Relaxed structures from a DFT study of interstitial B at the I1 stacking fault on (0001) in Ru (P63/mmc)

They can include metastable forms and reference structures, such as a clean host or a free molecule. Learned potentials proposed many of the starting structures, and made any amorphous part.

A guest at one site (BRu132), relaxed in r2SCAN:
133
Lattice="8.1128 -4.6839 0 0 9.3679 0 -1.3521 0.7807 23.4827" pbc="T T T"
Ru 6.769 -3.907 2.1
Ru 2.711 -1.565 2.101
Ru 5.416 -1.565 2.101
Ru 1.36 0.777 2.104
Ru 4.064 0.777 2.1
Ru 6.768 0.777 2.101
Ru 0.008 3.118 2.106
Ru 2.711 3.118 2.104
Ru 5.415 3.119 2.101
Ru 1.36 5.46 2.1
Ru 4.064 5.46 2.1
Ru 0.007 7.802 2.1
Ru 4.063 -2.345 4.234
Ru 6.767 -2.343 4.237
Ru 2.709 -0.005 4.237
Ru 5.415 -0.004 4.234
Ru 1.358 2.339 4.231
Ru 4.063 2.341 4.237
Ru 6.767 2.338 4.234
Ru 0.004 4.679 4.237
Ru 2.713 4.681 4.238
Ru 5.414 4.679 4.232
Ru 1.359 7.024 4.232
Ru 0.007 9.362 4.238
Ru 1.359 5.462 6.348
Ru 6.766 5.46 6.348
Ru 5.412 -1.564 6.367
Ru 1.359 0.776 6.365
Ru 4.064 0.776 6.35
Ru 6.765 0.779 6.367
Ru 0.005 3.12 6.367
Ru 2.712 3.119 6.365
Ru 5.416 3.12 6.368
Ru 4.065 5.463 6.367
Ru 0.005 7.8 6.367
Ru 2.71 7.801 6.368
Ru 6.753 -2.353 8.467
Ru 4.061 -2.344 8.473
Ru 2.721 -0.011 8.468
Ru 5.411 -0.001 8.466
Ru 1.356 2.34 8.458
Ru 4.074 2.333 8.468
Ru 6.765 2.34 8.473
Ru 0.005 4.697 8.467
Ru 2.709 4.697 8.467
Ru 5.416 4.683 8.466
Ru 1.357 7.02 8.466
Ru -0.009 9.357 8.467
Ru 1.349 0.624 10.562
Ru 4.085 0.764 10.634
Ru -0.133 3.2 10.559
Ru 2.838 3.204 10.562
Ru 6.738 5.447 10.633
Ru 1.356 5.493 10.633
Ru 5.407 -1.546 10.663
Ru 6.747 0.775 10.663
Ru 5.412 3.132 10.663
Ru 4.064 5.463 10.662
Ru 0.005 7.801 10.662
Ru 2.698 7.799 10.663
B 1.351 2.342 11.61
Ru 4.054 -0.77 12.832
Ru 6.742 -0.77 12.84
Ru 5.398 1.558 12.832
Ru 4.065 3.914 12.84
Ru 6.754 3.913 12.831
Ru 0.003 6.245 12.831
Ru 2.693 6.246 12.831
Ru 5.41 6.243 12.831
Ru 1.347 8.574 12.84
Ru -0.071 1.526 12.881
Ru 2.768 1.525 12.879
Ru 1.347 3.982 12.881
Ru 2.699 -1.559 14.947
Ru 5.4 -1.559 14.947
Ru 6.755 0.787 14.947
Ru 5.404 3.126 14.947
Ru 4.051 5.471 14.946
Ru -0.008 7.808 14.946
Ru 1.347 0.775 14.958
Ru 4.065 0.776 14.978
Ru -0.016 3.132 14.958
Ru 2.707 3.131 14.958
Ru 1.345 5.485 14.976
Ru 6.739 5.46 14.976
Ru 4.052 -0.78 17.08
Ru 6.753 -0.776 17.08
Ru -0.009 1.564 17.076
Ru 2.7 1.564 17.076
Ru 5.406 1.565 17.08
Ru 1.346 3.91 17.076
Ru 4.051 3.908 17.079
Ru 6.754 3.904 17.079
Ru 5.399 6.249 17.079
Ru -0.008 6.252 17.079
Ru 2.7 6.251 17.079
Ru 1.345 8.59 17.079
Ru 6.754 -3.898 19.216
Ru 2.696 -1.556 19.212
Ru 5.402 -1.556 19.214
Ru 1.344 0.785 19.209
Ru 4.047 0.786 19.215
Ru 6.753 0.784 19.214
Ru -0.006 3.126 19.209
Ru 2.696 3.127 19.209
Ru 5.4 3.127 19.212
Ru 1.345 5.468 19.216
Ru 4.049 5.468 19.213
Ru -0.007 7.812 19.213
Ru 5.406 -3.122 21.337
Ru 1.35 -0.778 21.34
Ru 4.055 -0.778 21.338
Ru 6.759 -0.78 21.339
Ru -0.002 1.561 21.338
Ru 2.701 1.563 21.338
Ru 5.406 1.562 21.338
Ru 1.351 3.905 21.338
Ru 4.053 3.905 21.34
Ru 6.759 3.905 21.338
Ru -0.002 6.247 21.337
Ru 2.702 6.246 21.338
Ru 2.706 -1.562 23.458
Ru 5.411 -1.563 23.461
Ru -1.349 0.78 23.464
Ru 1.354 0.78 23.462
Ru 4.06 0.779 23.462
Ru 0.001 3.122 23.455
Ru 2.706 3.122 23.462
Ru 5.41 3.122 23.458
Ru -1.35 5.463 23.461
Ru 1.355 5.462 23.464
Ru 4.058 5.463 23.46
Ru 0.002 7.806 23.46

A guest at one site (BRu132), relaxed in r2SCAN:
133
Lattice="8.1128 -4.6839 0 0 9.3679 0 -1.3521 0.7807 23.4827" pbc="T T T"
Ru 5.417 -1.57 2.095
Ru 1.358 0.775 2.102
Ru 4.066 0.775 2.102
Ru 6.772 0.777 2.095
Ru 0.007 3.119 2.098
Ru 2.712 3.12 2.102
Ru 5.417 3.119 2.098
Ru 1.357 5.462 2.096
Ru 4.067 5.462 2.095
Ru 6.765 5.461 2.096
Ru 0.007 7.798 2.095
Ru 2.712 7.801 2.098
Ru 6.765 -2.346 4.236
Ru 2.71 -0.016 4.225
Ru 5.436 -0.016 4.204
Ru 1.35 2.343 4.223
Ru 4.074 2.345 4.225
Ru 6.77 2.338 4.235
Ru 0.006 4.682 4.236
Ru 2.711 4.702 4.203
Ru 5.416 4.682 4.235
Ru 1.357 7.021 4.235
Ru 4.065 7.02 4.235
Ru -0.013 9.353 4.203
Ru 1.262 0.721 6.313
Ru 4.158 0.722 6.312
Ru 2.71 3.231 6.313
Ru 5.42 -1.562 6.378
Ru 6.767 0.77 6.378
Ru -0.013 3.13 6.363
Ru 5.437 3.13 6.362
Ru 1.365 5.464 6.378
Ru 4.057 5.464 6.379
Ru 6.768 5.454 6.378
Ru 0.001 7.806 6.379
Ru 2.712 7.778 6.362
B 2.71 1.558 7.443
Ru 6.765 -2.338 8.491
Ru 5.434 -0.015 8.506
Ru 6.767 2.347 8.491
Ru -0.002 4.678 8.491
Ru 2.708 4.707 8.507
Ru 5.42 4.678 8.49
Ru 1.363 7.019 8.49
Ru 4.055 7.018 8.491
Ru -0.018 9.353 8.507
Ru 2.71 -0.113 8.56
Ru 1.266 2.392 8.561
Ru 4.157 2.394 8.56
Ru 5.412 -1.558 10.674
Ru 1.336 0.768 10.683
Ru 4.069 0.773 10.682
Ru 6.76 0.775 10.674
Ru -0.019 3.134 10.709
Ru 2.707 3.143 10.683
Ru 5.419 3.134 10.711
Ru 1.352 5.467 10.674
Ru 4.054 5.463 10.676
Ru 6.759 5.463 10.674
Ru 0 7.809 10.676
Ru 2.7 7.792 10.711
Ru 5.403 -3.119 12.842
Ru 4.052 -0.779 12.847
Ru 6.75 -0.774 12.846
Ru -0.008 1.564 12.846
Ru 2.699 1.564 12.838
Ru 5.405 1.564 12.847
Ru 1.346 3.909 12.846
Ru 4.053 3.909 12.847
Ru 6.762 3.909 12.847
Ru -0.006 6.248 12.842
Ru 2.699 6.241 12.847
Ru 1.346 8.588 12.847
Ru 6.754 -3.899 14.947
Ru 2.698 -1.557 14.949
Ru 5.402 -1.559 14.949
Ru 1.346 0.786 14.946
Ru 4.049 0.785 14.945
Ru 6.755 0.785 14.949
Ru -0.006 3.126 14.947
Ru 2.697 3.125 14.946
Ru 5.401 3.126 14.949
Ru 1.345 5.468 14.947
Ru 4.05 5.469 14.95
Ru -0.007 7.809 14.95
Ru 5.402 -3.119 17.077
Ru 1.344 -0.775 17.074
Ru 4.05 -0.776 17.075
Ru 6.754 -0.777 17.072
Ru -0.006 1.564 17.076
Ru 2.698 1.565 17.077
Ru 5.402 1.564 17.075
Ru 1.347 3.907 17.076
Ru 4.048 3.907 17.074
Ru 6.754 3.908 17.076
Ru -0.007 6.249 17.077
Ru 2.697 6.249 17.076
Ru 6.753 -3.899 19.208
Ru 2.696 -1.556 19.208
Ru 5.401 -1.557 19.209
Ru 1.345 0.785 19.21
Ru 4.048 0.785 19.208
Ru 6.753 0.785 19.209
Ru -0.008 3.127 19.209
Ru 2.697 3.127 19.21
Ru 5.4 3.127 19.208
Ru 1.344 5.469 19.208
Ru 4.049 5.468 19.209
Ru -0.007 7.811 19.209
Ru 5.406 -3.122 21.332
Ru 1.35 -0.779 21.33
Ru 4.054 -0.779 21.332
Ru 6.759 -0.78 21.329
Ru -0.003 1.563 21.33
Ru 2.702 1.563 21.331
Ru 5.406 1.562 21.332
Ru 1.35 3.905 21.33
Ru 4.054 3.904 21.33
Ru 6.757 3.905 21.331
Ru -0.002 6.247 21.332
Ru 2.701 6.247 21.331
Ru 2.706 -1.561 23.454
Ru 5.412 -1.562 23.453
Ru -1.348 0.78 23.453
Ru 1.354 0.78 23.455
Ru 4.057 0.78 23.453
Ru 0.004 3.12 23.455
Ru 2.705 3.121 23.455
Ru 5.409 3.121 23.454
Ru -1.35 5.462 23.453
Ru 1.355 5.462 23.453
Ru 4.059 5.462 23.454
Ru 0.003 7.806 23.454

A guest at one site (BRu132), relaxed in r2SCAN:
133
Lattice="8.1128 -4.6839 0 0 9.3679 0 -1.3521 0.7807 23.4827" pbc="T T T"
Ru 2.708 -0.111 0.045
Ru 1.26 2.395 0.044
Ru 4.154 2.395 0.045
Ru 6.767 -3.907 2.122
Ru 5.416 -1.568 2.122
Ru 1.349 0.77 2.132
Ru 4.075 0.77 2.132
Ru 6.77 0.777 2.122
Ru 2.712 3.131 2.132
Ru 1.359 5.461 2.122
Ru 4.067 5.46 2.122
Ru 0.009 7.8 2.122
Ru -0.012 3.129 2.154
Ru 5.437 3.129 2.154
Ru 2.713 7.778 2.154
Ru 4.066 -2.349 4.263
Ru 6.765 -2.348 4.263
Ru 2.711 -0.005 4.257
Ru 5.417 -0.005 4.261
Ru 1.358 2.338 4.258
Ru 4.064 2.338 4.257
Ru 6.771 2.336 4.263
Ru 0.007 4.683 4.263
Ru 2.712 4.681 4.26
Ru 5.416 4.683 4.263
Ru 1.356 7.019 4.263
Ru 0.006 9.363 4.26
Ru 6.769 -3.907 6.39
Ru 2.71 -1.564 6.391
Ru 5.415 -1.565 6.391
Ru 1.36 0.777 6.389
Ru 4.062 0.777 6.389
Ru 6.767 0.776 6.391
Ru 0.007 3.118 6.392
Ru 2.711 3.117 6.389
Ru 5.414 3.119 6.391
Ru 1.36 5.459 6.39
Ru 4.063 5.46 6.391
Ru 0.007 7.803 6.391
Ru 4.061 -2.345 8.492
Ru 6.766 -2.345 8.492
Ru 0.005 -0.002 8.493
Ru 2.71 -0.004 8.492
Ru 5.413 -0.003 8.493
Ru 1.358 2.339 8.491
Ru 4.062 2.339 8.492
Ru 6.766 2.339 8.492
Ru 0.005 4.681 8.492
Ru 2.709 4.681 8.493
Ru 5.415 4.681 8.492
Ru 1.358 7.022 8.492
Ru 6.766 -3.905 10.656
Ru 2.701 -1.558 10.657
Ru 5.411 -1.557 10.656
Ru 1.35 0.776 10.656
Ru 4.06 0.779 10.654
Ru 6.758 0.776 10.656
Ru -0.003 3.124 10.658
Ru 2.707 3.126 10.656
Ru 5.404 3.124 10.657
Ru 1.356 5.461 10.656
Ru 4.054 5.46 10.656
Ru 0.003 7.811 10.656
Ru 5.404 -3.121 12.821
Ru 1.348 -0.778 12.82
Ru 4.051 -0.778 12.82
Ru 6.757 -0.779 12.82
Ru -0.005 1.564 12.821
Ru 2.699 1.564 12.821
Ru 5.404 1.564 12.82
Ru 1.347 3.906 12.821
Ru 4.052 3.905 12.82
Ru 6.755 3.906 12.821
Ru -0.004 6.248 12.821
Ru 2.699 6.249 12.821
Ru 6.755 -3.9 14.921
Ru 2.697 -1.557 14.923
Ru 5.403 -1.558 14.921
Ru 1.345 0.786 14.924
Ru 4.049 0.785 14.92
Ru 6.754 0.783 14.921
Ru -0.005 3.126 14.923
Ru 2.697 3.126 14.924
Ru 5.401 3.126 14.923
Ru 1.346 5.467 14.921
Ru 4.05 5.467 14.922
Ru -0.006 7.81 14.922
Ru 5.398 -3.118 17.049
Ru 4.05 -0.78 17.049
Ru 5.405 1.566 17.049
Ru 6.754 3.903 17.049
Ru -0.01 6.251 17.049
Ru 2.701 6.251 17.049
Ru 6.753 -0.776 17.051
Ru -0.007 1.564 17.055
Ru 2.699 1.564 17.054
Ru 1.346 3.908 17.055
Ru 4.051 3.908 17.052
Ru 1.345 8.589 17.052
Ru 2.698 -1.558 19.191
Ru 5.399 -1.558 19.19
Ru 1.345 0.772 19.181
Ru 4.068 0.774 19.159
Ru 6.753 0.787 19.19
Ru -0.018 3.133 19.18
Ru 2.708 3.133 19.181
Ru 5.402 3.126 19.191
Ru 1.344 5.493 19.159
Ru 4.048 5.471 19.19
Ru 6.732 5.457 19.159
Ru -0.01 7.81 19.19
Ru 4.061 -0.776 21.329
Ru 6.737 -0.767 21.316
Ru -0.098 1.508 21.268
Ru 2.797 1.507 21.269
Ru 5.406 1.555 21.329
Ru 4.075 3.917 21.316
Ru 6.752 3.908 21.329
Ru 1.349 4.014 21.268
Ru 5.406 6.239 21.33
Ru 0.004 6.251 21.33
Ru 2.696 6.25 21.329
Ru 1.35 8.564 21.316
B 1.352 2.342 22.398
Ru 5.411 -1.555 23.466
Ru 4.08 0.767 23.48
Ru 6.757 0.775 23.466
Ru 5.412 3.128 23.466
Ru 1.355 5.487 23.479
Ru 4.066 5.46 23.466
Ru 6.742 5.451 23.479
Ru 0.009 7.801 23.466
Ru 2.701 7.801 23.466
